Relaxed surfaces of MgPd2Ag (I4/mmm)

Miller indices refer to the conventional cell with roughly a = 4.2 Å, c = 14.3 Å. A slab's termination, or an adsorbate's site, needn't be the most stable one. Unless it was free, the lattice is the bulk crystal's, which may come from another functional.

A (114) slab (10 Ag, 10 Mg and 20 Pd atoms), relaxed in PBEsol:
40
Lattice="5.8548 0 0 2.9274 9.2942 0 0 0 23.4981" pbc="T T F"
Ag 2.928 5.128 7.118
Mg 2.929 0.466 7.189
Ag 5.857 0.497 7.161
Mg 5.857 5.125 7.205
Pd 1.502 2.798 7.3
Pd 4.356 2.798 7.3
Pd 4.379 7.443 7.281
Pd 7.335 7.444 7.282
Pd 4.372 5.577 9.447
Pd 7.34 5.577 9.447
Pd 1.467 0.934 9.466
Pd 4.391 0.934 9.466
Mg 2.928 3.268 9.493
Ag 5.856 3.271 9.509
Mg 2.929 7.932 9.487
Ag 5.856 7.911 9.493
Pd 1.478 3.799 11.75
Pd 4.377 3.799 11.749
Ag 2.928 6.129 11.745
Mg 5.855 6.117 11.724
Pd 4.391 8.446 11.749
Pd 7.319 8.446 11.749
Ag 2.927 1.469 11.753
Mg 5.855 1.48 11.774
Mg 2.926 4.33 14.005
Ag 5.854 4.327 13.989
Pd 4.388 6.663 14.032
Pd 7.319 6.663 14.032
Ag 2.926 8.981 14.005
Mg 5.854 8.959 14.011
Pd 1.483 2.02 14.051
Pd 4.369 2.02 14.051
Pd 1.476 0.154 16.217
Pd 4.375 0.153 16.216
Pd 4.352 4.799 16.198
Pd 7.354 4.799 16.198
Mg 5.853 2.473 16.293
Mg 2.926 7.132 16.309
Ag 5.853 7.101 16.337
Ag 2.926 2.47 16.381

A (100) slab (10 Ag, 10 Mg and 20 Pd atoms), relaxed in PBEsol:
40
Lattice="4.14 0 0 0 14.4366 0 0 0 22.68" pbc="T T F"
Ag 0 5.429 7.127
Ag 0 9.008 7.127
Mg 0 1.829 7.187
Mg 0 12.607 7.187
Pd 2.07 0 7.304
Pd 2.07 3.629 7.305
Pd 2.07 7.218 7.323
Pd 2.07 10.807 7.305
Pd 0 0 9.246
Pd 0 7.218 9.24
Ag 2.07 1.821 9.294
Pd 0 3.634 9.251
Mg 2.07 5.428 9.273
Mg 2.07 9.008 9.273
Pd 0 10.803 9.251
Ag 2.07 12.616 9.294
Pd 2.07 0 11.34
Mg 0 1.815 11.34
Pd 2.07 3.64 11.34
Ag 0 5.431 11.34
Pd 2.07 7.218 11.34
Ag 0 9.005 11.34
Pd 2.07 10.796 11.34
Mg 0 12.622 11.34
Pd 0 0 13.434
Ag 2.07 1.821 13.386
Pd 0 3.634 13.429
Mg 2.07 5.428 13.407
Pd 0 7.218 13.44
Mg 2.07 9.008 13.407
Pd 0 10.803 13.429
Ag 2.07 12.616 13.386
Pd 2.07 0 15.376
Pd 2.07 3.629 15.375
Pd 2.07 7.218 15.357
Pd 2.07 10.807 15.375
Mg 0 1.829 15.493
Mg 0 12.607 15.493
Ag 0 5.429 15.553
Ag 0 9.008 15.553

A (101) slab (12 Ag, 12 Mg and 24 Pd atoms), relaxed in PBEsol:
48
Lattice="7.7893 0 0 2.2004 7.9823 0 0 0 26.3388" pbc="T T F"
Pd 2.836 7.803 7.498
Ag 2.796 1.47 7.722
Ag 3.84 5.276 7.701
Pd 5.013 2.92 8.32
Pd 5.928 6.938 8.292
Mg 6.043 0.424 8.57
Mg 7.212 4.501 8.623
Pd 8.262 2.002 9.156
Pd 9.414 6.006 9.177
Mg 2.727 3.532 9.649
Mg 3.872 7.53 9.795
Pd 3.911 1.084 10.197
Pd 4.993 5.046 10.191
Ag 6.131 2.606 10.708
Ag 7.208 6.598 10.664
Pd 8.34 4.148 11.124
Pd 7.211 0.151 11.183
Ag 1.663 1.693 11.665
Ag 2.765 5.672 11.668
Pd 3.889 3.219 12.177
Pd 5.002 7.211 12.199
Mg 5.02 0.764 12.685
Mg 6.124 4.752 12.67
Pd 7.239 2.299 13.169
Pd 8.339 6.29 13.169
Mg 1.67 3.834 13.654
Mg 2.766 7.828 13.668
Pd 3.888 5.369 14.14
Pd 2.8 1.379 14.162
Ag 5.026 2.905 14.674
Ag 6.125 6.908 14.671
Pd 6.139 0.45 15.215
Pd 7.268 4.447 15.156
Ag 0.558 1.992 15.631
Ag 1.681 5.982 15.675
Pd 2.778 3.514 16.141
Pd 3.897 7.534 16.148
Mg 5.017 5.05 16.543
Mg 3.962 1.065 16.69
Pd 6.217 2.596 17.183
Pd 7.265 6.574 17.162
Mg 7.266 0.097 17.716
Mg 8.436 4.174 17.769
Pd 1.676 1.677 18.018
Pd 2.962 5.642 18.047
Ag 3.893 3.127 18.616
Ag 5.05 7.304 18.637
Pd 6.054 4.777 18.841

A (116) slab (24 Ag, 24 Mg and 48 Pd atoms), relaxed in PBEsol with the first 36 atoms held:
96
Lattice="5.8548 0 0 0 22.736 0 0 0 25.5529" pbc="T T F"
Pd 1.464 7.976 10.918
Pd 4.391 7.976 10.918
Pd 1.464 19.344 10.918
Pd 4.391 19.344 10.918
Ag 0 10.253 11.384
Mg 2.927 10.25 11.38
Ag 0 21.621 11.384
Mg 2.927 21.618 11.38
Pd 1.464 1.161 11.847
Pd 4.391 1.161 11.847
Pd 1.464 12.529 11.847
Pd 4.391 12.529 11.847
Ag 0 3.437 12.311
Mg 2.927 3.439 12.314
Ag 0 14.805 12.311
Mg 2.927 14.808 12.314
Pd 1.464 5.714 12.776
Pd 4.391 5.714 12.776
Pd 1.464 17.082 12.776
Pd 4.391 17.082 12.776
Mg 0 7.989 13.239
Ag 2.927 7.992 13.242
Mg 0 19.357 13.239
Ag 2.927 19.36 13.242
Pd 1.464 10.267 13.706
Pd 4.391 10.267 13.706
Pd 1.464 21.635 13.706
Pd 4.391 21.635 13.706
Mg 0 1.178 14.173
Ag 2.927 1.175 14.169
Mg 0 12.546 14.173
Ag 2.927 12.543 14.169
Pd 1.464 3.453 14.635
Pd 4.391 3.453 14.635
Pd 1.464 14.821 14.635
Pd 4.391 14.821 14.635
Pd 1.444 1.107 7.359
Pd 4.411 1.107 7.359
Ag 0 3.396 7.599
Mg 2.927 3.347 7.686
Ag 0 14.873 7.69
Mg 2.927 14.97 7.833
Pd 1.452 5.636 8.2
Pd 4.403 5.636 8.2
Pd 1.432 17.12 8.241
Pd 4.423 17.12 8.241
Mg 2.927 7.913 8.584
Ag 0 7.953 8.559
Ag 0 19.423 8.578
Mg 2.927 19.385 8.584
Pd 1.507 10.178 9.123
Pd 4.348 10.178 9.123
Pd 1.498 21.621 9.065
Pd 4.357 21.621 9.065
Ag 2.927 12.499 9.434
Mg 0 12.467 9.488
Mg 0 1.153 9.556
Ag 2.927 1.152 9.576
Pd 1.449 3.423 9.98
Pd 4.405 3.423 9.98
Pd 1.442 14.736 9.986
Pd 4.413 14.736 9.986
Mg 0 5.707 10.466
Ag 2.927 5.698 10.465
Mg 0 17.071 10.489
Ag 2.927 17.051 10.48
Ag 0 5.745 15.073
Mg 2.927 5.726 15.064
Ag 0 17.098 15.087
Mg 2.927 17.089 15.087
Pd 1.485 8.061 15.567
Pd 4.369 8.061 15.567
Pd 1.478 19.373 15.573
Pd 4.377 19.373 15.573
Ag 0 21.644 15.977
Mg 2.927 21.643 15.997
Ag 0 10.297 16.119
Mg 2.927 10.329 16.065
Pd 1.421 12.619 16.43
Pd 4.434 12.619 16.43
Pd 1.429 1.175 16.488
Pd 4.426 1.175 16.488
Mg 0 3.411 16.969
Ag 2.927 3.373 16.975
Ag 2.927 14.843 16.994
Mg 0 14.883 16.969
Pd 1.496 5.676 17.312
Pd 4.359 5.676 17.312
Pd 1.476 17.161 17.353
Pd 4.379 17.161 17.353
Mg 0 7.826 17.719
Ag 2.927 7.923 17.863
Mg 0 19.449 17.867
Ag 2.927 19.4 17.953
Pd 1.484 21.69 18.193
Pd 4.371 21.69 18.193
